Relaxed surfaces of CsBeSi3P5 (C2/c)

Miller indices refer to the conventional cell with roughly a = 10.2 Å, b = 10.2 Å, c = 32.3 Å, beta = 94.5°. A slab's termination, or an adsorbate's site, needn't be the most stable one. Unless it was free, the lattice is the bulk crystal's, which may come from another functional.

A (001) slab (8 Be, 8 Cs, 40 P and 24 Si atoms), relaxed in r2SCAN+rVV10:
80
Lattice="7.2263 0 0 0 7.2263 0 0 0 45.8122" pbc="T T F"
Cs 2.71 -0.001 8.317
P 6.323 -0.001 8.331
Cs 2.71 3.612 8.317
P 6.323 3.611 8.331
Si 6.323 1.805 9.653
Si 6.323 5.418 9.651
P 0.984 1.805 10.906
P 4.435 1.805 10.906
P 0.985 5.419 10.902
P 4.435 5.419 10.902
Si 0.889 3.614 12.271
Si 4.531 3.614 12.271
Si 0.889 7.223 12.271
Si 4.531 7.223 12.271
P 2.71 3.614 13.622
P 6.323 3.614 13.646
P 2.71 7.223 13.622
P 6.323 7.223 13.646
Be 2.71 1.805 14.806
Be 6.323 1.805 14.818
Be 2.71 5.419 14.818
Be 6.323 5.419 14.83
P 0.906 1.805 15.989
P 4.514 1.805 15.989
P 0.906 5.419 16.015
P 4.514 5.419 16.015
Si 0.905 0.014 17.365
Si 4.515 0.014 17.365
Si 0.905 3.597 17.365
Si 4.515 3.597 17.365
P 2.71 3.711 18.735
P 6.323 3.71 18.731
P 2.71 7.127 18.735
P 6.323 7.127 18.731
Si 2.71 1.806 19.948
Si 6.323 1.806 19.946
P 0.903 1.806 21.264
P 4.517 1.806 21.264
Cs 0.903 5.419 21.44
Cs 4.517 5.419 21.441
Cs 2.71 1.807 24.371
Cs 6.324 1.807 24.372
P 2.709 5.42 24.548
P 6.324 5.42 24.548
Si 0.903 5.421 25.866
Si 4.516 5.421 25.864
P 0.903 0.099 27.081
P 4.516 0.099 27.077
P 0.903 3.516 27.081
P 4.516 3.516 27.077
Si 2.711 3.629 28.447
Si 6.321 3.629 28.447
Si 2.711 7.213 28.447
Si 6.321 7.213 28.447
P 2.712 1.808 29.797
P 6.321 1.808 29.797
P 2.712 5.421 29.823
P 6.321 5.421 29.823
Be 0.903 1.808 30.982
Be 4.516 1.808 30.994
Be 0.903 5.421 30.994
Be 4.516 5.421 31.006
P 0.903 0.003 32.166
P 4.516 0.003 32.19
P 0.903 3.612 32.166
P 4.516 3.612 32.19
Si 2.696 0.003 33.541
Si 6.337 0.003 33.541
Si 2.696 3.613 33.541
Si 6.337 3.613 33.541
P 2.791 1.808 34.91
P 6.241 1.808 34.91
P 2.791 5.421 34.906
P 6.242 5.421 34.906
Si 0.903 1.808 36.161
Si 0.903 5.421 36.159
P 0.903 0.001 37.481
Cs 4.516 0.001 37.495
P 0.903 3.615 37.481
Cs 4.516 3.614 37.496

A (110) slab (16 Be, 16 Cs, 80 P and 48 Si atoms), relaxed in r2SCAN+rVV10 with the first 64 atoms held:
160
Lattice="7.2263 0 0 -1.8082 32.4125 0 0 0 30.5456" pbc="T T F"
P -0.001 30.724 12.475
Cs 3.612 30.899 12.485
Si 5.419 2.905 12.732
P 0.099 4.118 12.8
P 3.513 4.118 12.8
Be 1.806 8.016 13.018
Be 5.419 8.028 13.018
P 0.002 9.198 13.084
P 3.61 9.198 13.084
Si 5.419 13.15 13.305
Si 1.806 13.151 13.305
P -0.001 14.467 13.378
P 3.613 14.467 13.378
Cs 1.806 17.568 13.55
Cs 5.419 17.569 13.55
P 1.808 22.989 13.853
P 5.417 22.988 13.853
Be -0.001 24.172 13.919
Be 3.612 24.183 13.92
P 1.906 28.096 14.138
P 5.319 28.096 14.138
Si -0.001 29.307 14.206
Cs 1.806 1.311 14.453
P 5.419 1.487 14.462
Si -0.015 5.382 14.682
Si 3.627 5.382 14.682
P 1.806 6.732 14.758
P 5.419 6.756 14.759
Si 0.001 10.472 14.95
Si 3.611 10.472 14.95
P 1.806 11.834 15.141
P 5.419 11.83 15.14
P -0.001 20.179 15.406
P 3.612 20.175 15.405
Si 1.807 21.537 15.596
Si 5.417 21.537 15.595
P -0.001 25.253 15.787
P 3.612 25.278 15.788
Si 1.791 26.627 15.864
Si 5.433 26.627 15.864
P -0.001 30.522 16.084
Cs 3.612 30.698 16.093
Si 5.419 2.702 16.34
P 0.099 3.913 16.407
P 3.513 3.913 16.407
Be 1.806 7.826 16.626
Be 5.419 7.837 16.627
P 0.002 9.021 16.693
P 3.61 9.021 16.693
Cs -0.001 14.441 16.995
Cs 3.612 14.441 16.995
P 1.805 17.542 17.168
P 5.419 17.542 17.168
Si -0.001 18.86 17.241
Si 3.612 18.858 17.241
P 1.808 22.811 17.462
P 5.417 22.811 17.462
Be -0.001 23.982 17.527
Be 3.612 23.993 17.528
P 1.905 27.891 17.746
P 5.319 27.891 17.746
Si -0.001 29.104 17.813
Cs 1.806 1.111 18.061
P 5.419 1.286 18.07
P -0.001 20.709 7.983
P 3.612 20.695 7.986
Cs 3.612 30.081 8.027
P 3.612 26.141 8.216
P -0.001 28.949 8.361
P -0.001 25.584 8.464
Si 1.809 21.857 8.566
Si 5.415 21.857 8.566
Si 1.57 27.124 8.849
Si 5.654 27.124 8.849
P -0.005 4.478 9.087
P 3.617 4.478 9.087
P 0.002 9.551 9.408
P 3.61 9.551 9.408
Si 5.419 3.453 9.741
Be 1.806 8.578 9.824
Be 5.419 8.588 9.825
Cs -0.001 14.784 9.766
Cs 3.613 14.797 9.775
P 1.801 17.961 9.793
P 5.423 17.961 9.793
Si -0.001 19.273 9.892
Si 3.612 19.261 9.898
Be 3.612 24.652 10.085
P 1.847 23.336 10.198
P 5.378 23.336 10.198
Be -0.001 24.414 10.261
Cs 1.806 1.594 10.5
P 1.97 28.222 10.749
P 5.255 28.222 10.749
Si -0.001 29.233 10.761
P 5.419 1.614 10.898
Si -0.021 5.563 11.042
Si 3.633 5.563 11.043
P 1.806 6.901 11.125
P 5.419 6.943 11.156
Si 0.001 10.637 11.305
Si 3.611 10.637 11.305
P 1.806 12.039 11.331
P 5.419 12.035 11.332
P -0.001 20.457 11.834
P 3.612 20.399 11.869
Si 1.831 21.811 11.906
Si 5.393 21.81 11.906
P -0.001 25.422 12.18
P 3.612 25.406 12.157
Si 1.818 26.743 12.38
Si 5.406 26.743 12.38
Si 0.012 5.266 18.166
Si 3.6 5.266 18.166
P 1.806 6.604 18.388
P 5.419 6.587 18.366
Si 0.025 10.199 18.64
Si 3.587 10.199 18.64
P 1.806 11.61 18.677
P 5.419 11.552 18.712
P -0.001 19.974 19.214
P 3.612 19.97 19.215
Si 1.808 21.372 19.241
Si 5.417 21.372 19.24
P -0.001 25.067 19.39
P 3.612 25.109 19.421
Si 1.785 26.446 19.503
Si 5.44 26.446 19.503
P -0.001 30.395 19.647
Si 5.419 2.777 19.784
P 0.164 3.787 19.796
P 3.448 3.787 19.796
Cs 3.612 30.415 20.046
Be 5.419 7.595 20.285
P 0.04 8.674 20.348
P 3.572 8.673 20.348
Be 1.806 7.357 20.46
Si 1.806 12.748 20.648
Si 5.419 12.736 20.654
Be -0.001 23.422 20.721
Be 3.612 23.431 20.722
P -0.005 14.049 20.753
P 3.617 14.049 20.752
Cs 1.806 17.213 20.77
Cs 5.419 17.225 20.78
Si -0.001 28.556 20.805
P 1.808 22.459 21.137
P 5.416 22.459 21.137
P 1.802 27.531 21.459
P 5.423 27.531 21.459
Si -0.236 4.886 21.696
Si 3.848 4.886 21.696
Si 0.003 10.153 21.98
Si 3.609 10.153 21.98
P 5.419 6.425 22.081
P 5.419 3.06 22.185
P 1.806 5.869 22.329
Cs 1.806 1.929 22.519
P 1.806 11.314 22.559
P 5.419 11.3 22.563

A (021) slab (24 Be, 24 Cs, 120 P and 72 Si atoms), relaxed in r2SCAN+rVV10 with the first 106 atoms held:
240
Lattice="10.2195 0 0 2.5526 32.7629 0 0 0 31.5251" pbc="T T F"
Si 5.747 20.4 12.439
P 12.205 29.55 12.518
P 3.264 5.227 12.559
P 8.233 5.209 12.699
P 6.954 29.524 12.657
Si 9.58 14.354 12.778
Si 8.29 22.953 12.833
Si 3.203 22.95 12.85
P 9.579 32.039 12.983
Cs 4.469 32.213 13.01
P 0.64 7.929 13.058
P 5.746 7.905 13.052
Be 5.747 25.48 13.241
Be 10.856 25.458 13.237
P 8.301 10.245 13.424
P 3.195 10.27 13.425
Cs 9.58 18.726 13.467
P 4.469 18.899 13.495
Si 3.181 27.985 13.645
Si 8.313 27.987 13.628
Si 1.916 3.819 13.701
P 5.677 12.969 13.781
P 1.844 21.413 13.821
P 10.928 12.944 13.92
P 7.095 21.387 13.959
Si 10.857 30.538 14.039
Si 4.459 6.369 14.113
Si 9.592 6.372 14.095
P 8.303 15.458 14.245
Cs 3.192 15.631 14.273
P 4.471 24.112 14.316
P 9.578 24.087 14.316
Be 1.916 8.899 14.503
Be 7.025 8.877 14.5
Cs 8.303 2.144 14.73
P 12.132 26.428 14.682
P 7.026 26.451 14.689
P 3.194 2.318 14.758
Si 4.482 11.404 14.908
Si 9.569 11.406 14.89
Si 3.192 20.003 14.963
P 4.54 29.148 15.042
P 5.818 4.832 15.083
P 0.568 4.807 15.222
P 9.509 29.13 15.182
Si 7.025 13.957 15.302
Si 5.738 22.555 15.354
Si 10.865 22.551 15.376
P 12.134 31.64 15.507
Cs 7.023 31.813 15.534
P 3.191 7.531 15.579
P 8.304 7.506 15.578
Be 3.192 25.07 15.763
Be 8.302 25.07 15.763
P 5.749 9.847 15.945
P 10.856 9.871 15.951
Cs 7.024 18.327 15.991
P 1.915 18.501 16.018
Si 10.865 27.589 16.149
Si 4.47 3.422 16.225
Si 5.738 27.586 16.171
P 3.123 12.567 16.304
P 9.508 21.011 16.343
P 8.373 12.549 16.444
P 4.54 20.993 16.483
Si 1.924 5.974 16.617
Si 7.017 5.971 16.639
Si 3.192 30.138 16.563
P 5.747 15.059 16.769
Cs 10.857 15.233 16.797
P 1.913 23.713 16.843
P 7.026 23.689 16.836
Be 4.47 8.49 17.025
Be 9.58 8.49 17.025
P 4.471 26.029 17.209
P 9.578 26.053 17.21
Cs 0.639 1.746 17.254
P 5.747 1.92 17.28
Si 1.924 11.005 17.434
Si 7.017 11.008 17.412
Si 10.856 19.603 17.486
P 8.373 4.43 17.606
P 7.095 28.753 17.566
P 3.123 4.412 17.746
P 12.064 28.728 17.705
Si 4.471 13.557 17.825
Si 3.181 22.156 17.88
Si 8.313 22.153 17.897
P 4.469 31.242 18.03
P 0.637 7.108 18.099
P 5.749 7.132 18.106
Cs 9.579 31.416 18.058
Be 5.747 24.661 18.284
Be 10.857 24.683 18.288
P 3.191 9.448 18.471
P 8.304 9.473 18.472
Cs 4.47 17.929 18.515
P 9.579 18.102 18.543
Si 7.025 3.022 18.748
Si 3.203 27.19 18.675
Si 8.29 27.188 18.692
P 10.787 12.172 18.828
P 6.954 20.616 18.868
P 5.818 12.147 18.967
P 1.985 20.591 19.007
Si 5.747 29.741 19.087
Cs 8.161 14.14 7.247
Cs 4.564 21.474 7.575
P 8.478 10.821 8.255
P 2.683 11.595 8.425
P 9.808 20.47 8.468
Si 8.078 28.92 8.552
P 1.037 13.094 8.704
P 4.83 14.142 8.746
P 11.289 21.889 8.678
Be 5.285 26.415 8.79
P 7.515 22.85 8.917
Si 9.422 7.177 8.965
P 3.294 15.494 8.969
Si 3.685 27.947 9.035
P 4.367 24.629 9.126
P 9.122 24.393 9.154
Cs 2.935 3.183 9.264
Si 7.934 5.418 9.254
Si 5.306 8.012 9.326
Si 6.543 30.433 9.397
Be 7.068 9.872 9.487
P 11.961 27.142 9.529
P 8.421 3.354 9.638
Be 2.191 10.011 9.746
P 7.024 27.196 9.665
Si 9.56 11.892 9.788
P 5.799 5.831 9.884
P 9.692 29.877 9.934
P 0.757 5.781 10.011
Si 4.194 12.336 9.993
P 4.437 29.873 10.032
Si 8.261 21.024 10.075
Cs 11.837 32.641 10.145
P 3.31 8.331 10.406
Si 1.794 14.467 10.377
Si 10.623 23.226 10.413
Si 5.806 23.498 10.365
P 7.07 32.296 10.352
P 8.224 8.352 10.544
Cs 2.306 18.883 10.647
Be 3.187 25.752 10.587
P 6.879 19.424 10.742
Be 8.31 25.789 10.689
P 5.689 10.812 10.849
P 10.843 10.531 11.011
Si 10.868 28.348 11.095
Si 9.747 4.3 11.2
P 8.307 13.301 11.175
Si 5.766 28.303 11.179
P 4.442 21.857 11.277
P 10.724 15.838 11.538
Si 8.429 30.876 11.499
Si 1.97 6.829 11.564
Si 7.046 6.786 11.601
Cs 6.138 16.164 11.556
P 3.2 13.349 11.689
P 9.66 21.671 11.677
P 12.08 24.438 11.727
P 7.043 24.56 11.879
Cs 5.693 2.561 12.031
Be 9.535 9.233 12.019
Be 4.497 9.36 11.963
P 9.579 26.81 12.139
P 0.709 2.698 12.193
P 4.402 26.801 12.17
Si 1.851 11.749 12.442
Si 7.055 11.84 12.358
Si 9.549 5.606 19.072
Si 4.477 5.554 19.186
P 3.258 14.693 19.324
P 4.402 23.34 19.355
P 9.579 23.33 19.387
Be 6.991 8.13 19.495
Cs 8.234 14.814 19.465
Be 1.937 8.042 19.569
P 7.043 25.581 19.646
P 12.079 25.703 19.799
P 9.66 28.471 19.846
P 0.696 4.044 19.853
Si 9.634 10.544 19.935
Si 4.506 10.581 19.944
Cs 3.542 1.221 19.958
P 8.188 1.552 19.999
Si 8.429 19.265 20.026
P 4.441 28.285 20.249
P 5.728 4.056 20.34
Si 2.069 13.104 20.326
Si 5.766 21.838 20.346
Si 10.869 21.792 20.43
P 8.278 6.786 20.462
P 3.129 6.623 20.717
Be 8.31 24.352 20.836
P 6.88 30.722 20.78
Be 3.187 24.389 20.938
Cs 12.543 31.274 20.893
P 10.877 9 20.996
Si 9.504 2.917 21.149
P 5.731 9.038 21.097
Si 10.623 26.917 21.112
P 7.073 17.843 21.173
Si 5.806 26.644 21.16
Cs 1.611 17.49 21.382
Si 8.261 29.121 21.448
P 3.332 11.662 21.508
P 4.437 20.267 21.493
Si 1.6 5.121 21.571
P 8.332 11.472 21.614
P 9.693 20.263 21.591
Si 7.03 5.419 21.71
Be 4.777 7.307 21.9
Be 9.507 7.633 21.945
P 10.906 14.016 21.867
P 7.025 22.944 21.861
P 11.962 22.999 21.997
Si 7.765 9.233 22.106
Si 6.544 19.706 22.127
Cs 5.568 14.203 22.244
Si 10.453 11.948 22.271
P 4.368 25.511 22.398
P 9.122 25.752 22.371
Si 3.685 22.193 22.491
P 0.798 1.917 22.562
Si 1.801 10.262 22.553
P 7.514 27.295 22.607
Be 5.286 23.725 22.735
P 2.269 3.334 22.833
P 8.729 4.281 22.812
P 11.291 28.259 22.843
Si 8.078 21.219 22.972
P 10.265 5.883 23.071
P 9.81 29.678 23.052
P 5.984 6.424 23.303
Cs 4.56 28.654 23.962
Cs 5.678 2.992 24.09

A (11-1) slab (32 Be, 32 Cs, 160 P and 96 Si atoms), relaxed in r2SCAN+rVV10 with the first 136 atoms held:
320
Lattice="14.4525 0 0 -1.8081 32.8124 0 0 0 30.6343" pbc="T T F"
Si 0.001 12.131 12.454
Si 3.611 12.131 12.453
Si 7.227 12.131 12.454
Si 10.837 12.131 12.453
P -0.001 32.536 12.713
P 7.225 32.536 12.713
Cs 3.612 32.709 12.684
Cs 10.838 32.709 12.684
Si -0.001 20.817 12.844
Si 3.612 20.816 12.844
Si 7.225 20.817 12.844
Si 10.838 20.816 12.844
P 1.806 8.44 13.088
P 9.032 8.44 13.088
P 5.419 8.464 13.084
P 12.645 8.464 13.084
P 1.805 19.516 13.062
P 5.419 19.516 13.062
P 9.031 19.516 13.062
P 12.646 19.516 13.062
Si -0.015 7.107 13.311
Si 3.627 7.107 13.311
Si 7.212 7.107 13.311
Si 10.853 7.107 13.311
Si 1.792 28.689 13.359
Si 5.433 28.689 13.36
Si 9.018 28.689 13.359
Si 12.659 28.689 13.36
Cs -0.001 16.452 13.576
Cs 3.612 16.453 13.576
Cs 7.225 16.452 13.576
Cs 10.839 16.453 13.576
P -0.001 27.332 13.587
P 7.225 27.332 13.587
P 3.612 27.356 13.583
P 10.839 27.356 13.583
Cs 1.806 3.085 13.982
Cs 9.032 3.085 13.982
P 5.419 3.259 13.953
P 12.645 3.259 13.953
Si 1.807 23.66 14.185
Si 5.417 23.66 14.185
Si 9.034 23.66 14.185
Si 12.643 23.66 14.185
P 0.002 11.099 14.473
P 3.61 11.099 14.472
P 7.228 11.099 14.473
P 10.837 11.099 14.472
P -0.001 22.33 14.523
P 3.612 22.327 14.524
P 7.225 22.33 14.523
P 10.838 22.327 14.524
Be 1.806 9.918 14.67
Be 5.419 9.93 14.668
Be 9.032 9.918 14.67
Be 12.645 9.93 14.668
Si -0.001 31.535 14.713
Si 7.225 31.535 14.713
P 1.906 30.339 14.913
P 5.319 30.339 14.913
P 9.132 30.339 14.913
P 12.545 30.339 14.913
P 0.099 6.053 15.317
P 3.513 6.053 15.317
P 7.326 6.053 15.317
P 10.739 6.053 15.317
Si 5.419 4.857 15.517
Si 12.645 4.857 15.517
Be -0.001 26.463 15.562
Be 3.612 26.474 15.56
Be 7.225 26.463 15.562
Be 10.839 26.474 15.56
P 1.806 14.065 15.706
P 5.419 14.062 15.707
P 9.032 14.065 15.706
P 12.645 14.062 15.707
P 1.808 25.293 15.758
P 5.417 25.293 15.758
P 9.034 25.293 15.758
P 12.643 25.293 15.758
Si 0.001 12.732 16.045
Si 3.611 12.732 16.045
Si 7.227 12.732 16.045
Si 10.837 12.732 16.045
Cs 5.42 0.494 16.248
Cs 12.647 0.494 16.248
P 1.807 0.321 16.278
P 9.033 0.321 16.278
P 1.806 9.036 16.647
P 9.032 9.036 16.647
P 5.419 9.06 16.643
P 12.645 9.06 16.643
Cs 1.806 19.939 16.655
Cs 5.42 19.94 16.655
Cs 9.032 19.939 16.655
Cs 12.646 19.94 16.655
Si -0.015 7.703 16.871
Si 3.627 7.703 16.871
Si 7.211 7.703 16.871
Si 10.853 7.703 16.871
Si 1.791 29.285 16.92
Si 5.433 29.285 16.92
Si 9.018 29.285 16.92
Si 12.659 29.285 16.92
P -0.001 27.928 17.146
P 7.225 27.928 17.146
P 3.612 27.952 17.142
P 10.838 27.952 17.142
P -0.001 16.876 17.168
P 3.613 16.876 17.169
P 7.225 16.876 17.168
P 10.84 16.876 17.169
Si 1.806 15.577 17.386
Si 5.419 15.575 17.387
Si 9.032 15.577 17.386
Si 12.645 15.575 17.387
Cs 1.806 3.683 17.546
Cs 9.033 3.683 17.546
P 5.419 3.856 17.517
P 12.646 3.856 17.517
Si 1.807 24.261 17.777
Si 5.417 24.261 17.777
Si 9.034 24.261 17.777
Si 12.643 24.261 17.777
P -0.001 22.894 17.891
P 3.612 22.89 17.891
P 7.226 22.894 17.891
P 10.839 22.89 17.891
P 0.002 11.671 18.04
P 3.61 11.671 18.04
P 7.228 11.671 18.04
P 10.837 11.671 18.04
Be 1.806 10.504 18.235
Be 5.419 10.515 18.234
Be 9.032 10.504 18.235
Be 12.645 10.515 18.234
P -0.16 5.074 8.068
P 3.772 5.074 8.068
P 1.806 12.722 8.416
P 5.418 12.721 8.419
P 9.032 12.727 8.42
P 12.646 12.721 8.419
Cs 3.608 31.424 8.55
Cs 10.842 31.424 8.549
P 1.862 24.168 8.623
P 5.362 24.168 8.623
P 9.088 24.168 8.623
P 12.589 24.167 8.623
Be -0.001 25.033 8.902
Be 7.225 25.033 8.902
Be 3.612 25.328 8.871
Be 10.839 25.327 8.872
P 3.612 27.516 9.007
P 10.838 27.514 9.01
P -0.002 30.064 8.991
P 7.226 30.066 8.993
Si 5.572 4.62 9.124
Si 12.492 4.62 9.124
Si 0.003 11.636 9.148
Si 3.609 11.636 9.148
Si 7.226 11.663 9.174
Si 10.839 11.663 9.174
P 9.032 7.568 9.255
P 1.806 7.951 9.345
P 5.459 8.037 9.392
P 12.606 8.037 9.392
Cs 1.805 18.74 9.522
Cs 5.419 18.743 9.522
Cs 9.031 18.746 9.52
Cs 12.646 18.743 9.522
Si -0.054 6.687 9.631
Si 3.666 6.687 9.631
Cs 9.032 3.189 9.686
Si 7.049 6.512 9.819
Si 11.016 6.512 9.819
Si 1.612 28.407 9.761
Si 5.613 28.408 9.761
Si 8.838 28.408 9.762
Si 12.838 28.407 9.762
P 0 15.654 9.868
P 3.612 15.654 9.868
P 7.225 15.661 9.869
P 10.839 15.661 9.869
Cs 1.806 2.777 9.982
P -0.001 26.846 9.979
P 7.225 26.846 9.979
Si 1.806 14.366 10.138
Si 5.42 14.373 10.13
Si 9.032 14.381 10.146
Si 12.644 14.373 10.13
P 5.602 2.789 10.349
P 12.463 2.789 10.349
Si 1.822 23.096 10.526
Si 5.402 23.096 10.526
Si 9.048 23.096 10.526
Si 12.629 23.096 10.526
P -0.001 21.722 10.724
P 3.612 21.699 10.737
P 7.225 21.723 10.724
P 10.839 21.699 10.737
Be 9.032 9.075 10.986
P 0.006 10.425 10.976
P 3.606 10.426 10.976
P 7.259 10.397 10.96
P 10.805 10.397 10.96
Be 1.806 9.226 11.077
Be 5.428 9.291 11.104
Be 12.636 9.291 11.104
Si -0.001 30.77 11.305
Si 7.225 30.772 11.309
P 1.993 29.793 11.468
P 5.232 29.792 11.468
P 9.219 29.793 11.469
P 12.457 29.793 11.469
P 0.076 5.552 11.677
P 3.536 5.552 11.678
P 7.345 5.487 11.815
P 10.72 5.487 11.815
Si 5.432 4.329 12.02
Si 12.632 4.329 12.02
Be -0.001 25.888 11.981
Be 7.225 25.888 11.981
P 1.806 13.507 12.243
P 5.422 13.491 12.227
P 9.032 13.509 12.248
P 12.642 13.491 12.227
P 1.782 24.678 12.167
P 5.443 24.679 12.167
P 9.008 24.679 12.167
P 12.669 24.678 12.166
Be 3.612 25.702 12.276
Be 10.839 25.702 12.276
Si 7.2 32.044 18.208
Si 0.024 32.05 18.212
P 1.936 30.876 18.494
P 5.288 30.874 18.494
P 9.114 30.889 18.509
P 12.563 30.891 18.51
P 0.219 6.596 18.718
P 3.394 6.593 18.718
P 7.348 6.654 18.829
P 10.719 6.658 18.831
Si 5.377 5.628 18.953
Si 12.689 5.627 18.952
Be 0.005 27.102 19.134
Be 3.612 27.109 19.124
Be 7.219 27.101 19.133
Be 10.839 27.194 19.185
P 1.808 25.942 19.256
P 5.416 25.942 19.256
P 9.043 25.964 19.265
P 12.634 25.964 19.265
P 1.806 14.681 19.476
P 5.414 14.674 19.476
P 9.032 14.68 19.476
P 12.651 14.674 19.476
Si 7.224 13.287 19.647
Si 10.84 13.287 19.647
P 1.874 0.934 19.713
P 8.97 0.927 19.703
Si 0.008 13.28 19.653
Si 3.604 13.28 19.654
Si -0.001 21.988 19.994
Si 3.612 21.99 19.994
Si 7.226 21.988 19.994
Si 10.839 21.987 19.995
Cs 5.421 1.251 20.132
P 5.413 9.549 20.189
P 12.654 9.556 20.186
P 9.032 9.506 20.294
P 1.806 20.706 20.264
P 5.419 20.706 20.264
P 9.032 20.704 20.264
P 12.645 20.705 20.264
Cs 12.648 0.751 20.377
Si -0.164 8.03 20.372
Si 3.776 8.025 20.374
Si 7.188 8.193 20.485
Si 10.879 8.2 20.485
P 1.807 9.247 20.536
Si 1.814 29.71 20.487
Si 5.412 29.709 20.486
Si 8.942 29.779 20.528
Si 12.735 29.781 20.529
Cs 0 17.586 20.72
Cs 3.612 17.587 20.719
Cs 7.225 17.583 20.72
Cs 10.84 17.582 20.719
P 0.026 28.381 20.836
P 3.612 28.394 20.819
P 7.199 28.379 20.836
P 10.839 28.556 20.88
Si 1.807 24.705 21.071
Si 5.417 24.705 21.071
Si 9.033 24.707 21.066
Si 12.644 24.707 21.066
Si 0.262 32.224 21.241
Si 6.966 32.225 21.236
P 4.968 6.124 21.335
P 13.099 6.139 21.336
Be 1.807 11.227 21.323
Be 5.401 11.353 21.307
Be 9.032 11.356 21.328
Be 12.664 11.357 21.308
Cs 9.072 4.405 21.473
Cs 1.788 4.567 21.585
P 0.034 12.315 21.612
P 3.58 12.314 21.612
P 7.214 12.351 21.623
P 10.849 12.352 21.624
P -0.002 23.598 21.748
P 7.227 23.598 21.748
P 3.612 23.597 21.754
P 10.839 23.599 21.752
P 2.072 31.299 22.11
P 5.16 31.298 22.11
P 6.738 6.899 22.244
P -1.374 31.244 22.235
P 8.594 31.241 22.236
P 11.336 6.924 22.252
